Relaxed structures: P4/nmm BiOCl(001) on Fm-3m NaCl(100)

1 cell of BiOCl(001) on 1 of NaCl(100), with [010] along [011]; the film is strained by +0.8% and +0.8% in the plane and −0.9% along its normal. The learned potential PET-MAD placed the film on the substrate, for up to three pairs of terminations. DFT then relaxed up to 6 Å on each side of the interface, with the rest of the substrate held and the rest of the film rigid, and the same atoms of each slab alone.

The interface (6 Bi, 13 Cl, 7 Na and 6 O atoms), relaxed in r2SCAN+rVV10:
32
Lattice="3.9255 0 0 0 3.9255 0 0 0 53.76" pbc="T T F"
Cl 1.966 1.96 7.322
Na 0.003 3.925 7.428
Na 1.974 1.968 10.136
Cl 0.003 3.925 10.167
Na 0 0 12.934
Cl 1.963 1.963 12.934
Cl 0 0 15.71
Na 1.963 1.963 15.71
Na 0 0 18.486
Cl 1.963 1.963 18.486
Cl 0.003 0.001 21.263
Na 1.965 1.964 21.296
Na 0.007 0.002 23.984
Cl 1.97 1.965 24.133
Cl 0.012 0.007 26.737
Bi 1.974 1.97 28.021
O 1.975 0.007 29.266
O 0.012 1.97 29.265
Bi 0.012 0.008 30.503
Cl 1.976 1.97 31.828
Cl 0.013 0.008 33.984
Bi 1.976 1.97 35.303
O 1.976 0.008 36.551
O 0.013 1.97 36.551
Bi 0.013 0.008 37.798
Cl 1.976 1.97 39.117
Cl 0.013 0.008 41.273
Bi 1.972 1.976 42.598
O 1.974 0.011 43.835
O 0.01 1.975 43.835
Bi 0.006 0.007 45.076
Cl 1.975 1.976 46.436

The strained slab of P4/nmm BiOCl(001) alone (6 Bi, 6 Cl and 6 O atoms), relaxed in r2SCAN+rVV10:
18
Lattice="3.9255 0 0 0 3.9255 0 0 0 33.6" pbc="T T F"
Cl 0.016 0.012 6.914
Bi 1.973 1.969 8.275
O 1.977 0.01 9.515
O 0.014 1.972 9.516
Bi 0.013 0.011 10.752
Cl 1.979 1.969 12.078
Cl 0.016 0.006 14.234
Bi 1.979 1.969 15.553
O 1.979 0.006 16.801
O 0.016 1.969 16.801
Bi 0.016 0.006 18.048
Cl 1.979 1.969 19.367
Cl 0.016 0.006 21.523
Bi 1.975 1.975 22.848
O 1.977 0.01 24.084
O 0.013 1.974 24.085
Bi 0.009 0.006 25.326
Cl 1.979 1.975 26.686
